Relaxed point defects in PbSnO3 (R-3)

Each is one defect in a periodic cell, named by the atoms that it adds and removes. Nearby atoms may have rearranged, and its site needn't be the most stable one. Unless it was free, the lattice is the bulk crystal's, which may come from another functional.

Pb in place of one O atom (O35Pb13Sn12, charge +1, atomic moments summing to 0.6 μB), loosely relaxed in r2SCAN+rVV10:
60
Lattice="-2.7174 -7.8444 6.4071 -8.1521 1.5689 6.4071 -8.1521 -1.5689 -6.4071" pbc="T T T"
Pb -7.865 -1.5 -4.404
Pb -10.566 -2.94 -3.318
Pb -7.953 -4.708 -2.194
O -10.055 -4.593 -1.151
O -4.437 -1.727 -1.207
O -12.53 -2.937 -1.061
O -7.115 -2.996 -1.038
O -9.866 -1.659 -1.023
Sn -2.648 -1.552 -0.248
Sn -10.781 -6.246 -0.088
Sn -5.356 -3.114 0.038
Sn -13.529 -1.421 -0.039
Sn -10.84 -3.096 0.126
Sn -8.094 -1.56 0.078
O -11.762 -7.743 0.957
O -14.554 -2.904 1.038
O -3.323 -0.025 1.046
O -9.096 -6.484 1.084
O -11.544 -4.743 1.128
O -3.535 -2.938 1.052
O -9.095 -2.971 1.219
O -11.853 -1.693 1.231
O -6.325 -1.672 1.156
O -8.783 0.037 1.189
O -6.057 -4.652 1.251
Pb -13.588 -4.649 2.148
Pb -5.374 0.083 2.236
Pb -8.111 -4.763 2.264
Pb -10.779 0.012 2.307
Pb -8.17 -7.839 4.123
Pb -13.338 -7.692 4.133
Pb -10.9 -3.207 4.126
Pb -5.36 -3.071 4.094
O -15.346 -7.793 5.098
O -4.693 -7.804 5.067
O -17.923 -6.043 5.129
O -9.815 -1.436 5.104
O -7.057 -0.132 5.098
O -7.141 -6.156 5.245
O -4.358 -4.809 5.18
O -7.345 -3.155 5.174
O -10.114 -7.855 5.289
O -12.53 -6.06 5.342
O -9.819 -4.853 5.26
O -15.225 -4.824 5.372
O -12.807 -3.14 5.356
Sn -8.066 -1.54 6.228
Sn -16.231 -6.343 6.336
Sn -5.356 -6.258 6.276
Sn -10.79 -6.262 6.414
Sn -8.077 -4.684 6.363
Sn -13.535 -4.683 6.534
O -9.066 -0.064 7.314
O -6.323 -4.844 7.447
O -8.786 -3.075 7.441
O -9.078 -6.058 7.545
O -14.548 -6.137 7.595
O -11.768 -4.856 7.593
Pb -10.719 -3.158 8.598
Pb -10.787 -6.215 10.424

Pb in place of one O atom (O35Pb13Sn12, charge -1, atomic moments summing to 0.6 μB), loosely relaxed in r2SCAN+rVV10:
60
Lattice="-2.7174 -7.8444 6.4071 -8.1521 1.5689 6.4071 -8.1521 -1.5689 -6.4071" pbc="T T T"
Pb -8.952 -1.696 -4.005
Pb -7.999 -4.815 -2.113
O -12.459 -2.929 -1.389
O -10.041 -4.706 -1.133
O -9.846 -1.614 -1.088
O -4.551 -1.601 -1.096
O -7.233 -3.011 -0.973
Sn -13.599 -1.642 -0.261
Sn -2.746 -1.567 -0.154
Sn -10.837 -3.118 -0.091
Sn -10.806 -6.271 0.025
Sn -5.457 -3.076 0.05
Sn -8.171 -1.517 0.121
O -14.503 -3.381 0.568
O -11.642 -4.676 1.024
O -11.826 -1.729 1.011
O -11.889 -7.667 1.108
O -3.685 -2.93 1.099
O -3.314 0.016 1.077
O -9.16 -6.336 1.236
O -9.205 -2.929 1.198
O -6.416 -1.664 1.225
O -6.104 -4.606 1.308
O -8.832 0.081 1.257
Pb -13.632 -4.685 2.091
Pb -5.318 0.064 2.24
Pb -8.182 -4.627 2.335
Pb -14.137 -0.731 2.345
Pb -10.845 -0.119 2.353
Pb -8.309 -7.646 4.12
Pb -11.04 -3.275 4.12
Pb -5.403 -3.175 4.063
Pb -13.578 -7.661 4.238
O -7.183 -0.207 4.93
O -7.564 -3.231 4.953
O -4.694 -7.845 5.135
O -10.009 -1.48 5.093
O -15.557 -7.776 5.221
O -7.067 -6.051 5.207
O -9.888 -4.902 5.231
O -4.324 -4.86 5.185
O -10.212 -7.833 5.338
O -17.964 -6.172 5.412
O -12.604 -6.03 5.412
O -12.941 -3.117 5.355
O -15.326 -4.873 5.572
Sn -8.186 -1.612 6.076
Sn -5.373 -6.251 6.292
Sn -8.125 -4.697 6.317
Sn -10.856 -6.235 6.469
Sn -13.57 -4.648 6.623
Sn -16.282 -6.374 6.704
O -9.139 -0.225 7.283
O -6.397 -4.846 7.446
O -8.87 -3.101 7.359
O -9.073 -6.102 7.506
O -11.738 -4.728 7.595
O -14.428 -6.089 7.769
Pb -10.722 -2.989 8.62
Pb -10.827 -6.121 10.474

Pb in place of one O atom (O35Pb13Sn12, charge -3, atomic moments summing to 0.6 μB), loosely relaxed in r2SCAN+rVV10:
60
Lattice="-2.7174 -7.8444 6.4071 -8.1521 1.5689 6.4071 -8.1521 -1.5689 -6.4071" pbc="T T T"
Pb -8.763 -1.66 -3.956
Pb -7.961 -4.837 -2.175
O -12.351 -2.737 -1.511
O -10.083 -4.707 -1.232
O -9.657 -1.659 -1.234
O -7.129 -3.065 -0.968
O -4.527 -1.63 -1.027
Sn -10.752 -3.07 -0.213
Sn -13.537 -1.593 -0.231
Sn -2.734 -1.523 -0.062
Sn -10.852 -6.216 -0.008
Sn -5.398 -3.123 0.122
Sn -8.082 -1.546 0.092
O -11.605 -1.563 0.795
O -11.616 -4.557 0.962
O -11.904 -7.599 1.098
O -9.123 -2.981 1.116
O -3.393 0.053 1.107
O -9.204 -6.295 1.2
O -3.647 -2.915 1.189
O -8.793 -0.001 1.25
O -6.375 -1.697 1.254
O -6.085 -4.642 1.352
Pb -13.601 -4.598 2.052
Pb -8.176 -4.639 2.334
Pb -5.353 0.075 2.305
Pb -10.901 -0.123 2.377
Pb -14.049 -1.071 2.515
Pb -8.238 -7.772 4.069
Pb -11.019 -3.229 4.135
Pb -13.608 -7.698 4.179
Pb -5.54 -3.02 4.308
O -7.899 -3.247 4.858
O -7.196 -0.185 4.94
O -15.655 -7.75 5.099
O -10.058 -1.429 5.15
O -4.741 -7.799 5.198
O -7.144 -6.051 5.225
O -4.424 -4.8 5.218
O -18.05 -6.099 5.309
O -9.999 -4.898 5.303
O -10.104 -7.825 5.356
O -12.649 -6.125 5.484
O -12.843 -3.17 5.46
O -15.314 -4.879 5.565
Sn -8.196 -1.597 6.056
Sn -5.435 -6.207 6.344
Sn -8.208 -4.684 6.335
Sn -10.886 -6.281 6.51
O -6.181 -2.116 6.505
Sn -16.37 -6.387 6.664
Sn -13.591 -4.706 6.666
O -9.078 -0.191 7.289
O -8.841 -3.044 7.423
O -6.497 -4.837 7.483
O -9.126 -6.065 7.569
O -11.784 -4.809 7.688
O -14.514 -6.089 7.828
Pb -10.742 -3.016 8.704
Pb -10.904 -6.139 10.466

Pb in place of one O atom (O35Pb13Sn12, charge -5, atomic moments summing to 0.5 μB), loosely relaxed in r2SCAN+rVV10:
60
Lattice="-2.7174 -7.8444 6.4071 -8.1521 1.5689 6.4071 -8.1521 -1.5689 -6.4071" pbc="T T T"
Pb -8.491 -1.731 -3.836
Pb -8.038 -4.839 -2.361
O -12.379 -2.724 -1.465
O -9.991 -7.531 -1.307
O -10.174 -4.643 -1.279
O -9.619 -1.645 -1.219
O -4.513 -1.63 -0.98
O -7.103 -3.099 -0.944
Sn -10.765 -3.022 -0.215
Sn -13.526 -1.468 -0.223
Sn -10.924 -6.161 -0.079
Sn -2.713 -1.499 -0.015
Sn -8.051 -1.581 0.113
Sn -5.375 -3.13 0.155
O -11.541 -1.434 0.749
O -11.921 -7.567 1.015
O -11.631 -4.501 0.952
O -9.241 -6.199 1.077
O -9.137 -2.986 1.129
O -3.376 0.073 1.145
O -3.63 -2.878 1.242
O -6.378 -1.744 1.3
O -8.743 -0.043 1.296
O -6.056 -4.641 1.395
Pb -13.579 -4.681 2.1
Pb -8.195 -4.668 2.317
Pb -10.887 -0.051 2.383
Pb -5.344 0.1 2.353
Pb -13.842 -1.477 2.723
Pb -8.284 -7.863 3.975
Pb -13.513 -7.719 4.111
Pb -11.009 -3.191 4.131
Pb -5.589 -2.948 4.33
O -15.637 -7.846 4.798
O -7.951 -3.255 4.853
O -7.196 -0.194 4.936
O -4.774 -7.79 5.191
O -7.187 -6.08 5.215
O -4.524 -4.747 5.183
O -10.06 -1.403 5.17
O -10.035 -4.943 5.317
O -10.067 -7.85 5.401
O -15.249 -4.825 5.525
O -12.682 -6.192 5.575
O -12.744 -3.189 5.56
Sn -8.185 -1.604 6.071
Sn -5.472 -6.198 6.334
Sn -8.244 -4.703 6.32
Sn -16.419 -6.305 6.508
Sn -10.89 -6.318 6.546
O -6.227 -2.137 6.563
Sn -13.588 -4.716 6.716
O -9.021 -0.153 7.261
O -8.895 -3.057 7.402
O -6.568 -4.881 7.488
O -9.149 -6.053 7.612
O -11.788 -4.864 7.749
O -14.541 -6.026 7.927
Pb -10.741 -3.025 8.75
Pb -10.941 -6.161 10.444

Pb in place of one Sn atom (O36Pb13Sn11, charge -2), loosely relaxed in r2SCAN+rVV10:
60
Lattice="-2.7174 -7.8444 6.4071 -8.1521 1.5689 6.4071 -8.1521 -1.5689 -6.4071" pbc="T T T"
Pb -8.23 -1.6 -4.414
Pb -7.966 -4.457 -2.042
O -12.464 -2.881 -1.31
O -10.05 -4.645 -1.11
O -4.514 -1.72 -1.08
O -7.143 -2.91 -0.746
O -9.877 -1.668 -0.685
Sn -10.88 -6.315 -0.225
Sn -13.561 -1.577 -0.164
Sn -2.665 -1.614 -0.2
Sn -10.926 -3.197 0.103
Sn -5.38 -3.065 0.234
O -11.843 -7.84 0.76
O -11.928 -4.87 0.815
O -14.583 -3.098 0.787
O -14.405 -0.044 0.933
O -3.237 -0.001 0.942
O -3.456 -3.03 1.046
Pb -8.192 -1.593 0.997
O -9.321 -6.566 1.113
O -12.047 -1.834 1.206
O -6.138 -4.603 1.433
O -9.632 -3.479 1.671
O -5.777 -1.661 1.687
Pb -13.763 -4.777 2.042
Pb -4.989 0.293 2.334
Pb -8.256 -5.052 2.431
Pb -11.216 0.056 2.437
Pb -5.361 -3.055 3.902
Pb -11.076 -3.268 4.094
Pb -8.582 -8.039 4.329
Pb -13.284 -7.909 4.428
O -4.796 -7.963 4.89
O -4.351 -5.02 4.898
O -7.474 -3.265 4.926
O -7.037 -0.215 4.921
O -9.907 -1.475 4.981
O -7.294 -6.292 5.149
O -17.871 -6.018 5.057
O -15.4 -7.776 5.313
O -9.964 -4.913 5.257
O -12.95 -3.082 5.446
O -15.3 -4.68 5.464
O -12.672 -6.068 5.561
O -10.291 -7.824 5.66
Sn -5.42 -6.345 6.038
Sn -8.106 -1.619 6.006
Sn -8.169 -4.758 6.235
Sn -16.304 -6.239 6.35
Sn -10.929 -6.197 6.644
Sn -13.608 -4.592 6.662
O -9.002 -0.14 7.149
O -6.377 -4.921 7.231
O -8.755 -3.104 7.296
O -9.102 -6.011 7.61
O -14.738 -5.986 7.712
O -11.775 -4.596 7.655
O -11.85 -7.289 8.155
Pb -10.55 -2.999 8.673
Pb -10.848 -6.249 10.274

Pb in place of one Sn atom (O36Pb13Sn11, charge -1, atomic moments summing to 0.9 μB), relaxed in r2SCAN+rVV10:
60
Lattice="-2.7174 -7.8444 6.4071 -8.1521 1.5689 6.4071 -8.1521 -1.5689 -6.4071" pbc="T T T"
Pb -8.218 -1.603 -4.299
Pb -8.041 -4.608 -2.132
O -12.564 -2.961 -1.228
O -10.077 -4.678 -1.104
O -4.485 -1.734 -1.118
O -9.939 -1.694 -0.957
O -7.119 -3.001 -0.937
Sn -10.88 -6.3 -0.11
Sn -13.584 -1.573 -0.091
Sn -2.685 -1.593 -0.135
Sn -10.922 -3.171 0.04
Sn -5.391 -3.116 0.131
Pb -8.179 -1.565 0.509
O -11.861 -7.799 0.901
O -14.595 -3.055 0.922
O -11.789 -4.803 0.983
O -14.386 -0.034 1.031
O -3.333 0.007 0.985
O -9.252 -6.507 1.149
O -3.557 -3 1.093
O -11.965 -1.774 1.163
O -6.155 -4.645 1.332
O -9.427 -3.237 1.476
O -6.071 -1.696 1.475
O -8.962 0.331 1.586
Pb -13.706 -4.751 2.121
Pb -5.153 0.179 2.3
Pb -8.219 -4.908 2.388
Pb -11.075 0.001 2.392
Pb -5.392 -3.1 3.981
Pb -11.019 -3.226 4.119
Pb -8.391 -7.954 4.216
Pb -13.441 -7.83 4.294
O -4.751 -7.916 5.011
O -4.383 -4.928 5.046
O -7.446 -3.209 5.039
O -9.905 -1.46 5.085
O -7.09 -0.171 5.055
O -7.238 -6.21 5.16
O -17.943 -6.068 5.164
O -15.482 -7.801 5.301
O -9.939 -4.861 5.281
O -15.297 -4.762 5.423
O -12.886 -3.146 5.416
O -10.215 -7.772 5.454
O -12.654 -6.12 5.515
Sn -8.125 -1.594 6.141
Sn -5.421 -6.315 6.15
Sn -8.15 -4.727 6.29
Sn -16.313 -6.261 6.399
Sn -10.891 -6.214 6.567
Sn -13.603 -4.657 6.617
O -6.377 -4.88 7.318
O -9.059 -0.141 7.289
O -8.798 -3.108 7.378
O -9.089 -6.054 7.576
O -14.684 -6.061 7.689
O -11.805 -4.707 7.661
Pb -10.655 -3.032 8.673
Pb -10.833 -6.24 10.373

Sn in place of one O atom (O35Pb12Sn13, charge +2), loosely relaxed in r2SCAN+rVV10:
60
Lattice="-2.7174 -7.8444 6.4071 -8.1521 1.5689 6.4071 -8.1521 -1.5689 -6.4071" pbc="T T T"
Sn -7.815 -1.487 -4.677
Pb -10.407 -2.869 -3.357
Pb -7.864 -4.692 -2.16
O -12.419 -2.927 -1.314
O -10.022 -4.587 -1.216
O -4.466 -1.737 -1.126
O -9.815 -1.648 -1.059
O -7.111 -3.013 -0.922
Sn -10.792 -6.234 -0.17
Sn -2.658 -1.557 -0.23
Sn -13.501 -1.539 -0.223
Sn -10.818 -3.102 0.046
Sn -8.093 -1.547 0.141
Sn -5.358 -3.106 0.152
O -11.696 -7.815 0.856
O -14.502 -2.937 0.909
O -11.597 -4.735 1.008
O -9.144 -6.42 1.059
O -11.904 -1.698 1.085
O -3.27 -0.023 1.089
O -9.151 -2.953 1.234
O -3.518 -2.866 1.184
O -8.824 0.04 1.245
O -6.339 -1.661 1.26
O -6.074 -4.65 1.363
Pb -13.579 -4.647 2.103
Pb -5.355 0.135 2.239
Pb -8.189 -4.751 2.304
Pb -10.852 -0.055 2.301
Pb -5.408 -3.155 4.012
Pb -8.23 -7.891 4.139
Pb -13.354 -7.643 4.187
Pb -10.957 -3.235 4.18
O -4.73 -7.835 5.044
O -7.062 -0.149 5.021
O -17.905 -6.01 5.061
O -4.37 -4.856 5.123
O -7.365 -3.189 5.13
O -15.417 -7.774 5.179
O -9.847 -1.465 5.153
O -7.179 -6.2 5.276
O -9.848 -4.84 5.321
O -10.093 -7.837 5.394
O -12.547 -6.042 5.416
O -15.209 -4.806 5.414
O -12.795 -3.13 5.486
Sn -5.363 -6.279 6.247
Sn -8.062 -1.559 6.178
Sn -16.279 -6.29 6.365
Sn -8.075 -4.695 6.371
Sn -10.808 -6.25 6.486
Sn -13.551 -4.681 6.636
O -8.993 0.001 7.28
O -6.295 -4.858 7.427
O -8.726 -3.054 7.448
O -14.602 -6.159 7.635
O -9.094 -6.01 7.618
O -11.783 -4.864 7.689
Pb -10.651 -3.16 8.636
Pb -10.834 -6.191 10.374

Sn in place of one O atom (O35Pb12Sn13, charge +4), loosely relaxed in r2SCAN+rVV10:
60
Lattice="-2.7174 -7.8444 6.4071 -8.1521 1.5689 6.4071 -8.1521 -1.5689 -6.4071" pbc="T T T"
Pb -8.662 -1.558 -3.91
Pb -7.996 -4.522 -2.539
O -10.003 -4.849 -1.358
O -12.595 -3.185 -1.371
O -9.777 -1.754 -1.394
O -7.051 -2.857 -1.281
O -4.444 -1.607 -0.984
Sn -10.782 -3.233 -0.332
Sn -13.527 -1.789 -0.254
Sn -10.894 -6.332 -0.214
Sn -8.117 -1.566 -0.086
Sn -5.46 -3.141 0.009
Sn -2.744 -1.567 0.199
O -9.022 -6.712 0.764
O -11.785 -1.74 0.77
O -11.394 -4.735 0.95
O -9.154 -3.011 0.916
O -6.373 -4.768 0.991
O -11.757 -7.662 1.09
O -6.479 -1.753 1.131
O -8.914 -0.081 1.089
O -14.475 -2.893 1.181
O -3.825 -2.96 1.252
O -1.043 -1.776 1.366
O -3.279 0.045 1.42
Sn -8.458 -8.439 1.837
Pb -8.345 -4.701 2.061
Pb -10.831 -0.221 2.088
Pb -13.306 -4.623 2.227
Pb -5.445 -0.126 2.371
Pb -13.527 -7.709 4.102
Pb -5.708 -3.35 4.106
Pb -10.744 -3.117 4.332
Pb -8.073 -7.706 4.582
O -15.035 -4.797 4.824
O -18.173 -6.177 4.89
O -15.698 -7.984 5.004
O -4.529 -4.91 5.237
O -10.103 -7.736 5.319
O -4.798 -7.857 5.415
O -12.562 -6.124 5.354
O -12.75 -3.122 5.381
O -7.24 -0.061 5.438
Sn -16.281 -6.143 5.47
O -7.213 -6.065 5.549
O -7.447 -3.145 5.521
O -9.87 -1.374 5.459
O -9.883 -4.726 5.613
Sn -13.579 -4.703 6.407
Sn -5.42 -6.253 6.543
Sn -10.874 -6.234 6.566
Sn -8.154 -1.549 6.589
Sn -8.159 -4.646 6.773
O -14.858 -6.34 7.185
O -12.05 -4.99 7.743
O -6.334 -4.832 7.743
O -9.182 -6.147 7.768
O -8.813 -3.048 7.88
Pb -10.974 -3.133 8.79
Pb -11.165 -6.504 10.481

Sn in place of one O atom (O35Pb12Sn13, charge -2), loosely relaxed in r2SCAN+rVV10:
60
Lattice="-2.7174 -7.8444 6.4071 -8.1521 1.5689 6.4071 -8.1521 -1.5689 -6.4071" pbc="T T T"
Pb -8.893 -1.678 -3.962
Pb -7.944 -4.771 -2.147
O -12.467 -2.93 -1.396
O -10.031 -4.717 -1.222
O -9.792 -1.619 -1.116
O -4.539 -1.627 -1.079
O -7.219 -3.014 -0.942
Sn -10.788 -3.138 -0.154
Sn -13.558 -1.657 -0.176
Sn -2.744 -1.565 -0.117
Sn -10.814 -6.273 -0.033
Sn -5.452 -3.083 0.074
Sn -8.162 -1.512 0.154
O -14.487 -3.42 0.575
O -11.736 -1.762 0.944
O -11.63 -4.676 0.963
O -3.391 0.035 1.035
O -11.897 -7.636 1.079
O -3.69 -2.933 1.137
O -9.158 -6.285 1.159
O -9.17 -2.981 1.17
O -6.11 -4.62 1.316
O -6.401 -1.663 1.256
O -8.854 0.068 1.274
Pb -13.579 -4.694 2.084
Sn -14.225 -0.502 2.213
Pb -8.186 -4.657 2.329
Pb -5.308 0.077 2.27
Pb -11.011 -0.147 2.393
Pb -8.298 -7.718 4.117
Pb -11.029 -3.26 4.138
Pb -5.441 -3.145 4.07
Pb -13.592 -7.665 4.236
O -7.596 -3.218 4.964
O -7.169 -0.211 4.983
O -10.013 -1.482 5.128
O -15.585 -7.796 5.219
O -4.697 -7.848 5.159
O -7.084 -6.036 5.192
O -4.354 -4.848 5.151
O -17.978 -6.159 5.337
O -9.906 -4.897 5.261
O -10.176 -7.832 5.376
O -12.589 -6.037 5.423
O -12.928 -3.122 5.375
O -15.311 -4.878 5.527
Sn -8.182 -1.603 6.116
Sn -5.389 -6.24 6.287
Sn -8.134 -4.695 6.327
Sn -10.86 -6.247 6.505
Sn -13.573 -4.662 6.623
Sn -16.31 -6.361 6.662
O -9.147 -0.237 7.317
O -8.871 -3.105 7.386
O -9.075 -6.09 7.536
O -6.406 -4.843 7.458
O -11.751 -4.735 7.623
O -14.465 -6.078 7.756
Pb -10.723 -2.999 8.657
Pb -10.847 -6.187 10.466

Sn in place of one O atom (O35Pb12Sn13, charge -4), loosely relaxed in r2SCAN+rVV10:
60
Lattice="-2.7174 -7.8444 6.4071 -8.1521 1.5689 6.4071 -8.1521 -1.5689 -6.4071" pbc="T T T"
Pb -7.884 -1.438 -4.251
Pb -7.927 -4.777 -2.276
O -12.419 -2.672 -1.571
O -9.377 -1.885 -1.557
O -10.276 -4.69 -1.5
O -10.076 -7.55 -1.259
O -6.972 -3.15 -0.933
O -4.424 -1.638 -0.85
Sn -10.701 -2.994 -0.457
Sn -13.507 -1.587 -0.162
Sn -10.98 -6.084 -0.144
Sn -7.995 -1.613 -0.023
O -14.342 -3.761 0.187
Sn -5.312 -3.18 0.243
Sn -2.657 -1.488 0.201
O -11.288 -1.107 0.2
O -11.587 -4.347 0.808
O -9.247 -6.088 0.956
O -9.158 -2.974 0.971
O -12.009 -7.25 1.184
O -8.724 -0.138 1.198
O -6.381 -1.771 1.29
O -3.353 0.088 1.319
O -6.11 -4.72 1.394
O -3.625 -2.897 1.394
Pb -13.385 -4.749 2.123
Pb -8.272 -4.603 2.249
Pb -10.916 -0.13 2.219
Pb -5.404 0.043 2.387
Sn -13.691 -1.671 2.677
Pb -8.076 -7.903 4.174
Pb -10.901 -3.14 4.254
Pb -13.673 -7.872 4.383
Pb -5.699 -2.995 4.364
O -8.003 -3.261 4.992
O -15.947 -7.74 5.052
O -4.606 -4.782 5.193
O -7.214 -0.199 5.154
O -9.993 -7.832 5.357
O -4.707 -7.771 5.42
O -7.216 -6.139 5.362
O -10.044 -4.932 5.412
O -10.02 -1.359 5.362
O -12.665 -6.191 5.51
O -15.295 -4.911 5.475
O -12.695 -3.218 5.629
Sn -8.176 -1.627 6.271
Sn -8.28 -4.712 6.447
Sn -16.555 -6.317 6.539
Sn -5.486 -6.172 6.485
Sn -10.913 -6.348 6.558
Sn -13.638 -4.783 6.682
O -8.962 -0.146 7.515
O -6.614 -4.863 7.594
O -8.901 -3.068 7.577
O -9.207 -6.075 7.688
O -14.694 -6.156 7.765
O -11.908 -4.996 7.806
Pb -10.815 -3.135 8.85
Pb -10.971 -6.248 10.533

Sn in place of one O atom (O35Pb12Sn13, charge +3, atomic moments summing to 0.6 μB), loosely relaxed in r2SCAN+rVV10:
60
Lattice="-2.7174 -7.8444 6.4071 -8.1521 1.5689 6.4071 -8.1521 -1.5689 -6.4071" pbc="T T T"
Sn -7.791 -1.497 -4.768
Pb -10.558 -2.948 -3.345
Pb -7.848 -4.591 -2.219
O -12.371 -2.984 -1.382
O -9.998 -4.623 -1.219
O -9.801 -1.667 -1.075
O -4.461 -1.726 -1.103
O -7.094 -2.981 -0.926
Sn -13.457 -1.647 -0.285
Sn -10.806 -6.251 -0.158
Sn -2.662 -1.551 -0.206
Sn -10.773 -3.133 0.04
Sn -8.088 -1.534 0.147
Sn -5.357 -3.087 0.166
O -11.724 -7.811 0.918
O -14.481 -2.945 0.913
O -9.131 -6.456 1.037
O -11.582 -4.74 1.008
O -11.893 -1.714 1.032
O -3.298 -0.021 1.103
O -9.129 -2.958 1.235
O -3.521 -2.852 1.236
O -8.84 0.048 1.238
O -6.341 -1.647 1.274
O -6.084 -4.645 1.354
Pb -13.561 -4.663 2.132
Pb -5.373 0.155 2.24
Pb -8.195 -4.769 2.304
Pb -10.885 -0.043 2.258
Pb -5.451 -3.239 3.985
Pb -8.225 -7.889 4.147
Pb -13.366 -7.655 4.214
Pb -10.932 -3.204 4.179
O -4.717 -7.834 5.081
O -17.93 -6.083 5.11
O -4.365 -4.885 5.132
O -7.375 -3.171 5.143
O -7.078 -0.105 5.099
O -9.833 -1.441 5.183
O -15.482 -7.787 5.258
O -7.178 -6.184 5.273
O -9.851 -4.82 5.328
O -15.152 -4.734 5.317
O -10.102 -7.831 5.386
O -12.55 -6.035 5.406
O -12.748 -3.094 5.511
Sn -8.07 -1.558 6.221
Sn -5.38 -6.281 6.268
Sn -16.219 -6.167 6.252
Sn -8.079 -4.687 6.376
Sn -10.809 -6.244 6.473
Sn -13.52 -4.646 6.616
O -9.011 0.005 7.345
O -6.3 -4.852 7.437
O -8.718 -3.055 7.479
O -14.62 -6.138 7.563
O -9.102 -6.007 7.615
O -11.785 -4.873 7.698
Pb -10.641 -3.189 8.65
Pb -10.872 -6.224 10.356

Sn in place of one O atom (O35Pb12Sn13, charge +1, atomic moments summing to 0.6 μB), loosely relaxed in r2SCAN+rVV10:
60
Lattice="-2.7174 -7.8444 6.4071 -8.1521 1.5689 6.4071 -8.1521 -1.5689 -6.4071" pbc="T T T"
Sn -7.919 -1.519 -4.642
Pb -10.468 -2.906 -3.234
Pb -7.892 -4.661 -2.199
O -4.46 -1.754 -1.193
O -10.032 -4.577 -1.135
O -12.505 -2.967 -1.069
O -9.855 -1.663 -0.995
O -7.122 -3.001 -0.938
Sn -2.657 -1.537 -0.266
Sn -10.783 -6.243 -0.127
Sn -13.54 -1.48 -0.065
Sn -5.35 -3.105 0.112
Sn -10.841 -3.107 0.154
Sn -8.093 -1.553 0.156
O -11.731 -7.832 0.83
O -14.57 -2.945 0.985
O -3.311 0.013 0.952
O -9.137 -6.479 1.104
O -11.566 -4.774 1.117
O -3.507 -2.888 1.105
O -11.899 -1.709 1.231
O -6.31 -1.659 1.233
O -6.045 -4.641 1.345
O -9.128 -2.948 1.286
O -8.793 0.047 1.257
Pb -13.624 -4.683 2.116
Pb -5.279 0.113 2.244
Pb -8.135 -4.771 2.31
Pb -10.815 -0.012 2.347
Pb -8.259 -7.906 4.107
Pb -10.961 -3.228 4.143
Pb -5.365 -3.055 4.053
Pb -13.364 -7.685 4.195
O -4.722 -7.829 4.951
O -7.015 -0.178 5.016
O -17.893 -6.023 5.1
O -4.342 -4.809 5.118
O -7.369 -3.173 5.091
O -9.849 -1.452 5.1
O -15.375 -7.789 5.204
O -7.176 -6.154 5.156
O -9.855 -4.854 5.268
O -10.121 -7.854 5.37
O -12.546 -6.062 5.423
O -15.211 -4.801 5.434
O -12.804 -3.139 5.446
Sn -5.369 -6.267 6.154
Sn -8.069 -1.549 6.15
Sn -8.082 -4.693 6.314
Sn -16.245 -6.295 6.364
Sn -10.793 -6.252 6.472
Sn -13.539 -4.68 6.621
O -8.986 0.04 7.171
O -6.3 -4.848 7.353
O -8.762 -3.06 7.39
O -9.058 -6.026 7.558
O -14.589 -6.14 7.66
O -11.762 -4.852 7.668
Pb -10.658 -3.12 8.606
Pb -10.759 -6.217 10.371

Sn in place of one O atom (O35Pb12Sn13, charge -3, atomic moments summing to 0.6 μB), loosely relaxed in r2SCAN+rVV10:
60
Lattice="-2.7174 -7.8444 6.4071 -8.1521 1.5689 6.4071 -8.1521 -1.5689 -6.4071" pbc="T T T"
Pb -8.599 -1.598 -3.92
Pb -7.939 -4.831 -2.146
O -12.374 -2.741 -1.528
O -9.434 -1.933 -1.456
O -10.091 -4.746 -1.221
O -9.998 -7.669 -0.957
O -7.045 -3.155 -0.898
O -4.476 -1.648 -0.939
Sn -10.72 -3.037 -0.302
Sn -13.559 -1.592 -0.242
Sn -8.018 -1.591 0.037
Sn -2.694 -1.522 0.047
Sn -10.896 -6.152 0.072
Sn -5.337 -3.16 0.201
O -11.352 -1.138 0.25
O -11.61 -4.402 0.968
O -9.176 -2.913 1.106
O -11.977 -7.433 1.242
O -8.745 -0.045 1.171
O -3.354 0.051 1.214
O -9.237 -6.259 1.273
O -3.609 -2.933 1.288
O -6.363 -1.725 1.275
O -6.044 -4.673 1.43
Pb -13.6 -4.611 2.073
Pb -8.192 -4.579 2.347
Pb -10.863 -0.174 2.266
Pb -5.377 0.079 2.325
Sn -13.904 -1.196 2.478
Pb -8.126 -7.857 4.093
Pb -11.011 -3.188 4.166
Pb -5.575 -3.046 4.324
Pb -13.712 -7.872 4.446
O -7.919 -3.256 4.89
O -15.95 -7.726 5.03
O -7.234 -0.199 5.041
O -7.116 -6.079 5.245
O -10.052 -1.419 5.234
O -10.083 -7.866 5.278
O -4.684 -7.793 5.325
O -9.993 -4.928 5.265
O -4.459 -4.767 5.291
O -12.677 -6.141 5.491
O -12.795 -3.197 5.526
O -15.329 -4.887 5.633
Sn -8.209 -1.631 6.139
Sn -8.22 -4.72 6.332
Sn -5.435 -6.198 6.428
Sn -10.878 -6.313 6.455
O -6.199 -2.144 6.532
Sn -16.425 -6.363 6.715
Sn -13.581 -4.729 6.713
O -9.053 -0.227 7.417
O -9.126 -6.123 7.524
O -6.548 -4.849 7.525
O -8.869 -3.1 7.454
O -11.756 -4.86 7.688
O -14.51 -6.104 7.878
Pb -10.74 -3.092 8.749
Pb -10.875 -6.142 10.552
